Relaxed structures from a DFT study of interstitial C at the 1/2⟨111⟩ edge dislocation in Fe (Im-3m)

They can include metastable forms and reference structures, such as a clean host or a free molecule. Learned potentials proposed many of the starting structures, and made any amorphous part.

The defect in the dipole's cell (CFe414, net moment 944.3 μB), relaxed in RPBE with the first 229 atoms held:
415
Lattice="28.8571 0 0 0.4601 24.302 -2.3368 0 0 7.0104" pbc="T T T"
Fe 3.03 15.437 -1.166
Fe 10.342 15.411 -1.198
Fe 5.468 15.49 -1.177
Fe 7.91 15.481 -1.188
Fe 2.925 19.487 -1.174
Fe 5.448 19.534 -1.18
Fe 7.968 19.529 -1.183
Fe 10.491 19.472 -1.189
Fe 2.821 23.474 -1.182
Fe 5.424 23.541 -1.181
Fe 8.023 23.536 -1.177
Fe 10.628 23.46 -1.176
Fe 2.915 5.142 -0.064
Fe 28.783 9.1 -0.054
Fe 2.311 9.251 -0.061
Fe 0.549 1.071 -0.01
Fe 11.109 1.099 -0.01
Fe 3.186 1.189 -0.013
Fe 5.828 1.248 -0.012
Fe 8.47 1.211 -0.008
Fe 16.495 4.833 -0.001
Fe 19.018 4.776 -0.006
Fe 21.538 4.771 -0.01
Fe 24.061 4.819 -0.016
Fe 13.961 4.927 0.011
Fe 26.592 4.905 -0.027
Fe 0.289 5.014 -0.045
Fe 11.392 5.044 0.03
Fe 5.758 5.228 -0.026
Fe 8.711 5.183 0.043
Fe 16.642 8.893 0.009
Fe 14.227 9.005 0.023
Fe 26.378 8.969 -0.037
Fe 11.831 9.144 0.037
Fe 9.452 9.302 0.034
Fe 4.689 9.391 -0.038
Fe 7.072 9.419 0.002
Fe 11.911 13.28 -0.021
Fe 2.25 13.361 -0.005
Fe 4.665 13.447 -0.009
Fe 9.506 13.398 -0.017
Fe 7.088 13.461 -0.014
Fe 2.163 17.444 0.007
Fe 4.634 17.507 -0.006
Fe 7.11 17.518 -0.016
Fe 9.582 17.476 -0.026
Fe 2.012 21.458 -0.012
Fe 4.582 21.529 -0.014
Fe 7.143 21.545 -0.011
Fe 9.708 21.5 -0.01
Fe 3.989 7.301 1.024
Fe 23.175 6.814 1.149
Fe 25.643 6.891 1.134
Fe 28.095 6.998 1.107
Fe 1.65 7.131 1.064
Fe 27.935 11.119 1.145
Fe 1.472 11.263 1.141
Fe 3.871 11.389 1.146
Fe 11.15 15.378 1.134
Fe 8.722 15.464 1.146
Fe 15.561 2.864 1.159
Fe 25.834 2.881 1.157
Fe 12.964 2.98 1.162
Fe 28.434 2.996 1.153
Fe 2.218 3.128 1.152
Fe 10.323 3.118 1.163
Fe 4.911 3.227 1.159
Fe 7.631 3.224 1.157
Fe 18.226 6.809 1.169
Fe 20.7 6.785 1.16
Fe 15.76 6.883 1.184
Fe 13.311 6.99 1.209
Fe 6.277 7.383 1.156
Fe 13.477 11.117 1.171
Fe 11.085 11.263 1.173
Fe 6.279 11.443 1.156
Fe 8.687 11.389 1.167
Fe 1.412 15.374 1.179
Fe 3.842 15.461 1.167
Fe 6.282 15.494 1.156
Fe 3.766 19.508 1.161
Fe 6.288 19.538 1.156
Fe 8.808 19.515 1.152
Fe 1.079 23.402 1.155
Fe 11.499 23.423 1.161
Fe 3.69 23.502 1.155
Fe 6.29 23.548 1.157
Fe 8.89 23.518 1.16
Fe 10.902 7.126 1.251
Fe 8.564 7.299 1.29
Fe 27.654 0.986 2.328
Fe 1.427 1.114 2.326
Fe 11.988 1.054 2.325
Fe 4.066 1.218 2.324
Fe 6.708 1.246 2.328
Fe 9.35 1.18 2.329
Fe 17.337 4.809 2.334
Fe 19.858 4.768 2.329
Fe 22.378 4.782 2.325
Fe 24.903 4.844 2.318
Fe 14.808 4.893 2.343
Fe 27.439 4.939 2.305
Fe 1.152 5.053 2.284
Fe 3.833 5.187 2.271
Fe 6.786 5.226 2.34
Fe 24.764 8.898 2.31
Fe 27.182 9.01 2.294
Fe 0.723 9.148 2.278
Fe 3.103 9.303 2.28
Fe 5.483 9.419 2.311
Fe 0.647 13.279 2.336
Fe 3.054 13.396 2.331
Fe 7.895 13.448 2.322
Fe 10.309 13.363 2.319
Fe 5.472 13.461 2.327
Fe 2.986 17.47 2.34
Fe 5.46 17.516 2.328
Fe 7.935 17.51 2.319
Fe 10.404 17.451 2.306
Fe 2.87 21.486 2.324
Fe 5.436 21.541 2.324
Fe 7.997 21.536 2.327
Fe 10.565 21.472 2.327
Fe 12.255 5.003 2.36
Fe 9.629 5.136 2.378
Fe 15.03 8.964 2.354
Fe 12.627 9.095 2.37
Fe 10.243 9.249 2.376
Fe 7.866 9.39 2.351
Fe 28.905 7.039 3.431
Fe 2.44 7.182 3.382
Fe 4.756 7.35 3.377
Fe 13.833 2.939 3.498
Fe 26.697 2.917 3.492
Fe 0.451 3.039 3.488
Fe 11.209 3.071 3.5
Fe 3.111 3.171 3.49
Fe 5.817 3.244 3.495
Fe 8.532 3.199 3.496
Fe 19.05 6.795 3.502
Fe 21.525 6.789 3.493
Fe 23.999 6.835 3.481
Fe 16.581 6.854 3.515
Fe 26.463 6.924 3.462
Fe 14.125 6.951 3.536
Fe 11.882 11.214 3.51
Fe 28.733 11.167 3.479
Fe 2.27 11.309 3.478
Fe 4.673 11.418 3.485
Fe 7.082 11.437 3.497
Fe 9.487 11.352 3.507
Fe 2.22 15.408 3.512
Fe 9.533 15.44 3.479
Fe 4.654 15.479 3.5
Fe 7.096 15.491 3.49
Fe 2.083 19.462 3.503
Fe 4.607 19.524 3.496
Fe 7.127 19.537 3.492
Fe 9.649 19.496 3.487
Fe 1.951 23.44 3.492
Fe 4.557 23.525 3.493
Fe 7.157 23.547 3.496
Fe 9.758 23.492 3.498
Fe 11.698 7.077 3.571
Fe 9.333 7.237 3.621
Fe 7.034 7.377 3.561
Fe 28.29 4.976 4.635
Fe 2.024 5.096 4.615
Fe 4.773 5.219 4.62
Fe 25.572 8.932 4.641
Fe 27.984 9.053 4.625
Fe 1.518 9.198 4.612
Fe 3.895 9.351 4.624
Fe 12.864 1.009 4.661
Fe 28.53 1.028 4.664
Fe 10.23 1.141 4.664
Fe 2.307 1.154 4.661
Fe 4.947 1.239 4.66
Fe 7.589 1.234 4.666
Fe 18.177 4.79 4.668
Fe 20.698 4.767 4.664
Fe 23.219 4.798 4.66
Fe 15.652 4.861 4.676
Fe 25.747 4.873 4.651
Fe 13.11 4.964 4.69
Fe 10.52 5.088 4.71
Fe 7.771 5.216 4.704
Fe 15.835 8.926 4.686
Fe 13.426 9.048 4.701
Fe 11.036 9.196 4.713
Fe 6.278 9.429 4.661
Fe 8.66 9.35 4.698
Fe 1.448 13.322 4.671
Fe 11.11 13.323 4.654
Fe 3.859 13.425 4.666
Fe 8.701 13.426 4.658
Fe 6.28 13.466 4.662
Fe 3.81 17.491 4.672
Fe 6.285 17.52 4.662
Fe 8.759 17.496 4.652
Fe 3.726 21.51 4.661
Fe 6.29 21.546 4.662
Fe 8.852 21.521 4.665
Fe 3.219 7.24 5.703
Fe 24.974 2.848 5.832
Fe 14.699 2.899 5.833
Fe 12.089 3.024 5.836
Fe 27.563 2.955 5.827
Fe 1.332 3.083 5.825
Fe 4.009 3.205 5.829
Fe 6.725 3.243 5.831
Fe 9.43 3.163 5.835
Fe 17.403 6.829 5.847
Fe 19.875 6.787 5.836
Fe 22.351 6.799 5.826
Fe 24.822 6.861 5.813
Fe 27.28 6.96 5.791
Fe 0.853 7.084 5.754
Fe 5.519 7.377 5.761
Fe 0.674 11.216 5.814
Fe 12.679 11.165 5.846
Fe 10.287 11.309 5.845
Fe 3.07 11.352 5.816
Fe 5.476 11.437 5.826
Fe 7.885 11.418 5.837
Fe 14.941 6.915 5.864
Fe 12.502 7.032 5.894
Fe 10.112 7.178 5.942
Fe 7.797 7.349 5.946
Fe 19.892 14.862 -1.156
Fe 17.511 14.974 -1.196
Fe 15.139 15.15 -1.215
Fe 0.604 15.336 -1.154
Fe 12.75 15.298 -1.21
Fe 18.304 19.108 -1.214
Fe 21.413 19.079 -1.166
Fe 15.6 19.257 -1.214
Fe 0.404 19.401 -1.162
Fe 13.026 19.38 -1.199
Fe 18.532 23.077 -1.194
Fe 21.176 23.057 -1.189
Fe 23.821 23.138 -1.189
Fe 15.887 23.199 -1.182
Fe 26.453 23.249 -1.183
Fe 13.25 23.339 -1.176
Fe 29.071 23.367 -1.181
Fe 22.282 14.934 -1.128
Fe 24.661 15.075 -1.126
Fe 27.053 15.212 -1.138
Fe 24.149 19.19 -1.13
Fe 26.729 19.299 -1.146
Fe 19.144 16.925 -0.062
Fe 16.843 17.11 -0.111
Fe 14.466 17.269 -0.072
Fe 16.364 0.84 -0.017
Fe 18.969 0.763 -0.019
Fe 21.567 0.767 -0.016
Fe 24.173 0.842 -0.014
Fe 13.743 0.963 -0.014
Fe 26.786 0.95 -0.011
Fe 19.076 8.817 0.003
Fe 21.519 8.813 -0.009
Fe 23.956 8.871 -0.022
Fe 19.094 12.863 0.004
Fe 21.508 12.863 0.006
Fe 16.689 12.976 -0.01
Fe 23.911 12.967 0.012
Fe 14.3 13.133 -0.02
Fe 26.306 13.1 0.008
Fe 28.703 13.235 0.001
Fe 28.565 17.345 0.026
Fe 12.037 17.391 -0.044
Fe 17.569 21.135 -0.016
Fe 20.279 21.056 -0.033
Fe 23.027 21.127 -0.02
Fe 25.692 21.244 -0.005
Fe 14.906 21.278 -0.014
Fe 12.291 21.406 -0.011
Fe 28.296 21.358 -0.005
Fe 21.43 16.923 0.108
Fe 23.75 17.093 0.098
Fe 26.133 17.232 0.055
Fe 15.929 15.094 1.123
Fe 13.549 15.252 1.123
Fe 19.171 19.086 1.147
Fe 16.472 19.206 1.121
Fe 13.877 19.342 1.132
Fe 11.333 19.446 1.146
Fe 19.414 23.063 1.145
Fe 22.061 23.08 1.147
Fe 24.701 23.173 1.149
Fe 18.135 2.782 1.154
Fe 20.697 2.759 1.156
Fe 23.261 2.8 1.157
Fe 20.706 10.831 1.168
Fe 18.282 10.863 1.175
Fe 23.127 10.885 1.161
Fe 15.872 10.972 1.174
Fe 25.536 10.99 1.154
Fe 20.691 14.846 1.184
Fe 18.299 14.914 1.152
Fe 23.077 14.975 1.213
Fe 25.457 15.124 1.209
Fe 27.854 15.255 1.193
Fe 22.464 19.116 1.209
Fe 25.029 19.228 1.203
Fe 27.578 19.334 1.185
Fe 1.247 19.432 1.17
Fe 16.768 23.155 1.154
Fe 14.127 23.294 1.16
Fe 27.326 23.287 1.155
C 20.843 18.19 1.57
Fe 17.597 17.032 2.226
Fe 17.234 0.806 2.318
Fe 19.836 0.756 2.318
Fe 22.436 0.791 2.321
Fe 14.619 0.918 2.322
Fe 25.042 0.876 2.324
Fe 19.89 8.809 2.335
Fe 22.332 8.826 2.323
Fe 17.452 8.857 2.345
Fe 19.895 12.842 2.345
Fe 17.488 12.929 2.333
Fe 22.309 12.893 2.348
Fe 24.71 13.011 2.35
Fe 15.095 13.079 2.32
Fe 27.105 13.145 2.342
Fe 12.706 13.232 2.316
Fe 15.257 17.222 2.254
Fe 12.849 17.354 2.286
Fe 18.48 21.097 2.325
Fe 21.241 21.074 2.299
Fe 15.792 21.227 2.324
Fe 23.942 21.172 2.327
Fe 26.569 21.284 2.335
Fe 13.158 21.367 2.325
Fe 29.157 21.392 2.331
Fe 19.857 16.79 2.368
Fe 24.532 17.148 2.421
Fe 26.938 17.271 2.381
Fe 0.524 17.38 2.356
Fe 22.192 16.974 2.473
Fe 16.422 2.829 3.492
Fe 18.99 2.767 3.492
Fe 21.551 2.767 3.494
Fe 24.118 2.824 3.494
Fe 19.089 10.841 3.51
Fe 21.514 10.841 3.503
Fe 16.673 10.929 3.511
Fe 23.932 10.914 3.495
Fe 26.336 11.032 3.488
Fe 14.272 11.065 3.51
Fe 19.089 14.858 3.515
Fe 21.484 14.882 3.539
Fe 16.715 15.031 3.468
Fe 14.342 15.203 3.458
Fe 26.253 15.169 3.541
Fe 11.948 15.34 3.468
Fe 28.656 15.297 3.525
Fe 20.407 19.05 3.467
Fe 17.387 19.15 3.455
Fe 14.733 19.301 3.465
Fe 25.882 19.265 3.536
Fe 12.178 19.414 3.479
Fe 28.42 19.367 3.517
Fe 17.65 23.119 3.488
Fe 20.3 23.051 3.483
Fe 22.944 23.102 3.484
Fe 15.007 23.247 3.495
Fe 25.58 23.21 3.49
Fe 28.201 23.327 3.493
Fe 12.375 23.382 3.498
Fe 23.864 15.03 3.55
Fe 23.292 19.153 3.553
Fe 18.375 16.971 4.575
Fe 16.056 17.168 4.577
Fe 13.661 17.314 4.614
Fe 11.22 17.423 4.637
Fe 19.408 21.042 4.644
Fe 22.13 21.085 4.647
Fe 18.102 0.782 4.655
Fe 20.701 0.759 4.657
Fe 23.304 0.814 4.659
Fe 15.491 0.878 4.658
Fe 25.913 0.912 4.662
Fe 18.263 8.834 4.68
Fe 20.705 8.807 4.669
Fe 23.145 8.845 4.656
Fe 18.285 12.879 4.682
Fe 20.701 12.851 4.683
Fe 23.112 12.925 4.684
Fe 15.889 13.027 4.66
Fe 25.508 13.055 4.684
Fe 13.503 13.183 4.653
Fe 27.904 13.191 4.676
Fe 20.653 16.894 4.747
Fe 25.324 17.191 4.743
Fe 27.748 17.309 4.709
Fe 1.342 17.413 4.686
Fe 16.687 21.175 4.658
Fe 24.814 21.205 4.668
Fe 14.031 21.324 4.661
Fe 27.434 21.321 4.671
Fe 1.159 21.427 4.665
Fe 11.427 21.442 4.663
Fe 22.958 17.048 4.788
Fe 17.279 2.803 5.828
Fe 19.843 2.76 5.829
Fe 22.405 2.78 5.831
Fe 19.897 10.831 5.846
Fe 17.475 10.89 5.85
Fe 22.321 10.858 5.837
Fe 15.071 11.017 5.847
Fe 24.734 10.951 5.83
Fe 27.135 11.076 5.822

The defect in the dipole's cell (CFe414, net moment 944.2 μB), relaxed in RPBE with the first 230 atoms held:
415
Lattice="28.8571 0 0 0.4601 24.302 -2.3368 0 0 7.0104" pbc="T T T"
Fe 3.03 15.437 -1.166
Fe 10.342 15.411 -1.198
Fe 5.468 15.49 -1.177
Fe 7.91 15.481 -1.188
Fe 2.925 19.487 -1.174
Fe 5.448 19.534 -1.18
Fe 7.968 19.529 -1.183
Fe 10.491 19.472 -1.189
Fe 2.821 23.474 -1.182
Fe 5.424 23.541 -1.181
Fe 8.023 23.536 -1.177
Fe 10.628 23.46 -1.176
Fe 2.915 5.142 -0.064
Fe 28.783 9.1 -0.054
Fe 2.311 9.251 -0.061
Fe 0.549 1.071 -0.01
Fe 11.109 1.099 -0.01
Fe 3.186 1.189 -0.013
Fe 5.828 1.248 -0.012
Fe 8.47 1.211 -0.008
Fe 16.495 4.833 -0.001
Fe 13.961 4.927 0.011
Fe 26.592 4.905 -0.027
Fe 0.289 5.014 -0.045
Fe 11.392 5.044 0.03
Fe 5.758 5.228 -0.026
Fe 8.711 5.183 0.043
Fe 19.075 8.824 -0.002
Fe 21.517 8.815 -0.012
Fe 16.642 8.893 0.009
Fe 23.954 8.869 -0.023
Fe 14.227 9.005 0.023
Fe 26.378 8.969 -0.037
Fe 11.831 9.144 0.037
Fe 9.452 9.302 0.034
Fe 4.689 9.391 -0.038
Fe 7.072 9.419 0.002
Fe 28.705 13.234 0.001
Fe 11.911 13.28 -0.021
Fe 2.25 13.361 -0.005
Fe 4.665 13.447 -0.009
Fe 9.506 13.398 -0.017
Fe 7.088 13.461 -0.014
Fe 2.163 17.444 0.007
Fe 4.634 17.507 -0.006
Fe 7.11 17.518 -0.016
Fe 9.582 17.476 -0.026
Fe 4.582 21.529 -0.014
Fe 7.143 21.545 -0.011
Fe 9.708 21.5 -0.01
Fe 3.989 7.301 1.024
Fe 23.175 6.814 1.149
Fe 25.643 6.891 1.134
Fe 28.095 6.998 1.107
Fe 1.65 7.131 1.064
Fe 27.935 11.119 1.145
Fe 1.472 11.263 1.141
Fe 3.871 11.389 1.146
Fe 11.15 15.378 1.134
Fe 8.722 15.464 1.146
Fe 12.964 2.98 1.162
Fe 28.434 2.996 1.153
Fe 2.218 3.128 1.152
Fe 10.323 3.118 1.163
Fe 4.911 3.227 1.159
Fe 7.631 3.224 1.157
Fe 18.226 6.809 1.169
Fe 20.7 6.785 1.16
Fe 15.76 6.883 1.184
Fe 13.311 6.99 1.209
Fe 6.277 7.383 1.156
Fe 15.874 10.981 1.167
Fe 25.536 10.984 1.151
Fe 13.477 11.117 1.171
Fe 11.085 11.263 1.173
Fe 6.279 11.443 1.156
Fe 8.687 11.389 1.167
Fe 1.412 15.374 1.179
Fe 3.842 15.461 1.167
Fe 6.282 15.494 1.156
Fe 3.766 19.508 1.161
Fe 6.288 19.538 1.156
Fe 8.808 19.515 1.152
Fe 11.499 23.423 1.161
Fe 3.69 23.502 1.155
Fe 6.29 23.548 1.157
Fe 8.89 23.518 1.16
Fe 10.902 7.126 1.251
Fe 8.564 7.299 1.29
Fe 1.427 1.114 2.326
Fe 11.988 1.054 2.325
Fe 4.066 1.218 2.324
Fe 6.708 1.246 2.328
Fe 9.35 1.18 2.329
Fe 24.903 4.844 2.318
Fe 14.808 4.893 2.343
Fe 27.439 4.939 2.305
Fe 1.152 5.053 2.284
Fe 3.833 5.187 2.271
Fe 6.786 5.226 2.34
Fe 19.888 8.814 2.332
Fe 22.33 8.826 2.321
Fe 17.452 8.864 2.342
Fe 24.764 8.898 2.31
Fe 27.182 9.01 2.294
Fe 0.723 9.148 2.278
Fe 3.103 9.303 2.28
Fe 5.483 9.419 2.311
Fe 12.71 13.235 2.315
Fe 0.647 13.279 2.336
Fe 3.054 13.396 2.331
Fe 7.895 13.448 2.322
Fe 10.309 13.363 2.319
Fe 5.472 13.461 2.327
Fe 2.986 17.47 2.34
Fe 5.46 17.516 2.328
Fe 7.935 17.51 2.319
Fe 10.404 17.451 2.306
Fe 2.87 21.486 2.324
Fe 5.436 21.541 2.324
Fe 7.997 21.536 2.327
Fe 10.565 21.472 2.327
Fe 12.255 5.003 2.36
Fe 9.629 5.136 2.378
Fe 15.03 8.964 2.354
Fe 12.627 9.095 2.37
Fe 10.243 9.249 2.376
Fe 7.866 9.39 2.351
Fe 28.905 7.039 3.431
Fe 2.44 7.182 3.382
Fe 4.756 7.35 3.377
Fe 13.833 2.939 3.498
Fe 0.451 3.039 3.488
Fe 11.209 3.071 3.5
Fe 3.111 3.171 3.49
Fe 5.817 3.244 3.495
Fe 8.532 3.199 3.496
Fe 19.05 6.795 3.502
Fe 21.525 6.789 3.493
Fe 23.999 6.835 3.481
Fe 16.581 6.854 3.515
Fe 26.463 6.924 3.462
Fe 14.125 6.951 3.536
Fe 16.676 10.941 3.502
Fe 26.337 11.027 3.485
Fe 14.275 11.069 3.506
Fe 11.882 11.214 3.51
Fe 28.733 11.167 3.479
Fe 2.27 11.309 3.478
Fe 4.673 11.418 3.485
Fe 7.082 11.437 3.497
Fe 9.487 11.352 3.507
Fe 11.955 15.34 3.467
Fe 2.22 15.408 3.512
Fe 9.533 15.44 3.479
Fe 4.654 15.479 3.5
Fe 7.096 15.491 3.49
Fe 4.607 19.524 3.496
Fe 7.127 19.537 3.492
Fe 9.649 19.496 3.487
Fe 1.951 23.44 3.492
Fe 4.557 23.525 3.493
Fe 7.157 23.547 3.496
Fe 9.758 23.492 3.498
Fe 11.698 7.077 3.571
Fe 9.333 7.237 3.621
Fe 7.034 7.377 3.561
Fe 28.29 4.976 4.635
Fe 2.024 5.096 4.615
Fe 4.773 5.219 4.62
Fe 25.572 8.932 4.641
Fe 27.984 9.053 4.625
Fe 1.518 9.198 4.612
Fe 3.895 9.351 4.624
Fe 13.508 13.187 4.65
Fe 11.225 17.422 4.637
Fe 10.23 1.141 4.664
Fe 2.307 1.154 4.661
Fe 4.947 1.239 4.66
Fe 7.589 1.234 4.666
Fe 15.652 4.861 4.676
Fe 25.747 4.873 4.651
Fe 13.11 4.964 4.69
Fe 10.52 5.088 4.71
Fe 7.771 5.216 4.704
Fe 18.263 8.841 4.675
Fe 20.703 8.811 4.664
Fe 23.143 8.844 4.654
Fe 15.835 8.926 4.686
Fe 13.426 9.048 4.701
Fe 11.036 9.196 4.713
Fe 6.278 9.429 4.661
Fe 8.66 9.35 4.698
Fe 1.448 13.322 4.671
Fe 11.11 13.323 4.654
Fe 3.859 13.425 4.666
Fe 8.701 13.426 4.658
Fe 6.28 13.466 4.662
Fe 3.81 17.491 4.672
Fe 6.285 17.52 4.662
Fe 8.759 17.496 4.652
Fe 3.726 21.51 4.661
Fe 6.29 21.546 4.662
Fe 8.852 21.521 4.665
Fe 3.219 7.24 5.703
Fe 12.089 3.024 5.836
Fe 27.563 2.955 5.827
Fe 1.332 3.083 5.825
Fe 4.009 3.205 5.829
Fe 6.725 3.243 5.831
Fe 9.43 3.163 5.835
Fe 17.403 6.829 5.847
Fe 19.875 6.787 5.836
Fe 22.351 6.799 5.826
Fe 24.822 6.861 5.813
Fe 27.28 6.96 5.791
Fe 0.853 7.084 5.754
Fe 5.519 7.377 5.761
Fe 15.074 11.024 5.842
Fe 27.137 11.072 5.82
Fe 0.674 11.216 5.814
Fe 12.679 11.165 5.846
Fe 10.287 11.309 5.845
Fe 3.07 11.352 5.816
Fe 5.476 11.437 5.826
Fe 7.885 11.418 5.837
Fe 14.941 6.915 5.864
Fe 12.502 7.032 5.894
Fe 10.112 7.178 5.942
Fe 7.797 7.349 5.946
Fe 19.906 14.874 -1.17
Fe 17.527 14.993 -1.214
Fe 15.149 15.156 -1.226
Fe 0.607 15.335 -1.152
Fe 12.756 15.299 -1.213
Fe 18.302 19.122 -1.22
Fe 15.605 19.257 -1.225
Fe 0.402 19.401 -1.158
Fe 13.029 19.377 -1.205
Fe 18.496 23.12 -1.216
Fe 21.154 23.109 -1.225
Fe 23.786 23.111 -1.175
Fe 15.866 23.211 -1.197
Fe 26.434 23.237 -1.176
Fe 13.244 23.339 -1.183
Fe 29.065 23.364 -1.179
Fe 22.292 14.904 -1.132
Fe 24.674 15.047 -1.121
Fe 27.06 15.203 -1.133
Fe 21.346 19.056 -1.114
Fe 24.136 19.154 -1.098
Fe 26.721 19.29 -1.132
Fe 19.166 16.957 -0.09
Fe 16.855 17.11 -0.131
Fe 14.478 17.27 -0.079
Fe 20.119 21.24 -0.139
Fe 18.96 0.784 -0.032
Fe 21.568 0.789 -0.03
Fe 24.165 0.834 -0.01
Fe 16.352 0.851 -0.025
Fe 26.779 0.944 -0.008
Fe 13.737 0.965 -0.019
Fe 19.018 4.782 -0.009
Fe 21.539 4.777 -0.014
Fe 24.063 4.822 -0.018
Fe 19.098 12.877 -0.006
Fe 21.508 12.861 0.007
Fe 23.915 12.948 0.012
Fe 16.696 12.99 -0.021
Fe 14.304 13.137 -0.025
Fe 26.311 13.088 0.009
Fe 28.568 17.343 0.032
Fe 12.043 17.39 -0.046
Fe 22.943 21.073 0.012
Fe 17.536 21.158 -0.043
Fe 25.663 21.227 0.007
Fe 14.902 21.277 -0.026
Fe 12.29 21.404 -0.016
Fe 28.287 21.354 0
Fe 2.015 21.459 -0.01
Fe 21.451 16.896 0.105
Fe 23.771 17.033 0.113
Fe 26.141 17.213 0.069
C 21.237 20.001 0.619
Fe 20.697 2.772 1.149
Fe 18.316 14.942 1.134
Fe 15.942 15.101 1.111
Fe 13.556 15.255 1.118
Fe 19.429 19.113 1.12
Fe 16.51 19.211 1.101
Fe 13.884 19.34 1.125
Fe 11.335 19.444 1.144
Fe 19.37 23.123 1.143
Fe 22.029 23.095 1.143
Fe 16.744 23.175 1.137
Fe 18.131 2.794 1.151
Fe 23.262 2.803 1.154
Fe 15.558 2.866 1.155
Fe 25.835 2.882 1.156
Fe 20.704 10.835 1.165
Fe 18.283 10.874 1.167
Fe 23.126 10.877 1.159
Fe 20.699 14.864 1.184
Fe 23.087 14.941 1.215
Fe 25.467 15.101 1.216
Fe 27.859 15.25 1.198
Fe 25.046 19.198 1.225
Fe 27.575 19.328 1.195
Fe 1.246 19.433 1.173
Fe 24.673 23.154 1.157
Fe 14.119 23.294 1.151
Fe 27.314 23.281 1.158
Fe 1.081 23.404 1.156
Fe 22.558 18.916 1.295
Fe 17.633 17.054 2.197
Fe 15.281 17.225 2.241
Fe 17.219 0.827 2.312
Fe 19.823 0.784 2.308
Fe 22.428 0.795 2.315
Fe 14.609 0.925 2.316
Fe 25.034 0.869 2.328
Fe 27.653 0.987 2.328
Fe 17.335 4.813 2.332
Fe 19.858 4.774 2.326
Fe 22.38 4.786 2.321
Fe 17.495 12.946 2.32
Fe 19.899 12.857 2.336
Fe 22.31 12.879 2.347
Fe 24.714 12.992 2.35
Fe 15.101 13.087 2.312
Fe 27.108 13.137 2.344
Fe 19.918 16.914 2.312
Fe 12.859 17.354 2.282
Fe 21.197 21.037 2.287
Fe 18.454 21.113 2.284
Fe 23.914 21.134 2.35
Fe 15.785 21.228 2.304
Fe 26.554 21.273 2.343
Fe 13.156 21.364 2.318
Fe 29.152 21.392 2.334
Fe 24.54 17.119 2.441
Fe 26.943 17.261 2.393
Fe 0.525 17.38 2.36
Fe 22.206 16.915 2.486
Fe 17.399 19.164 3.437
Fe 16.416 2.839 3.49
Fe 18.985 2.783 3.488
Fe 21.55 2.777 3.488
Fe 24.117 2.824 3.492
Fe 26.698 2.917 3.492
Fe 21.513 10.84 3.5
Fe 19.089 10.852 3.504
Fe 23.931 10.907 3.494
Fe 19.11 14.9 3.487
Fe 21.494 14.866 3.538
Fe 16.734 15.046 3.452
Fe 14.354 15.208 3.451
Fe 26.26 15.155 3.547
Fe 28.66 15.294 3.528
Fe 14.743 19.301 3.453
Fe 12.181 19.412 3.475
Fe 28.417 19.365 3.524
Fe 2.086 19.461 3.505
Fe 17.63 23.132 3.465
Fe 20.28 23.069 3.453
Fe 22.923 23.096 3.483
Fe 25.56 23.195 3.496
Fe 14.995 23.25 3.482
Fe 28.192 23.323 3.496
Fe 12.371 23.382 3.494
Fe 23.877 14.996 3.556
Fe 20.294 19.069 3.551
Fe 23.244 19.108 3.61
Fe 25.869 19.25 3.556
Fe 18.405 16.993 4.546
Fe 20.692 0.779 4.649
Fe 16.076 17.175 4.561
Fe 13.672 17.314 4.607
Fe 19.338 21.092 4.598
Fe 22.08 21.079 4.637
Fe 16.663 21.186 4.635
Fe 18.085 0.811 4.652
Fe 23.296 0.811 4.658
Fe 15.481 0.887 4.652
Fe 25.906 0.906 4.665
Fe 12.862 1.009 4.658
Fe 28.53 1.03 4.664
Fe 18.176 4.795 4.667
Fe 20.699 4.773 4.661
Fe 23.221 4.803 4.657
Fe 20.703 12.85 4.678
Fe 18.295 12.907 4.663
Fe 23.114 12.911 4.685
Fe 15.898 13.037 4.65
Fe 25.513 13.04 4.685
Fe 27.906 13.186 4.678
Fe 20.687 16.905 4.722
Fe 27.752 17.304 4.717
Fe 1.344 17.414 4.689
Fe 24.783 21.182 4.686
Fe 14.025 21.322 4.65
Fe 27.42 21.314 4.678
Fe 1.156 21.427 4.667
Fe 11.426 21.44 4.661
Fe 22.981 17.002 4.815
Fe 25.335 17.17 4.758
Fe 17.274 2.814 5.827
Fe 19.841 2.775 5.824
Fe 22.407 2.788 5.825
Fe 14.696 2.901 5.832
Fe 24.976 2.851 5.829
Fe 19.896 10.838 5.84
Fe 17.478 10.903 5.841
Fe 22.32 10.855 5.835
Fe 24.735 10.943 5.828
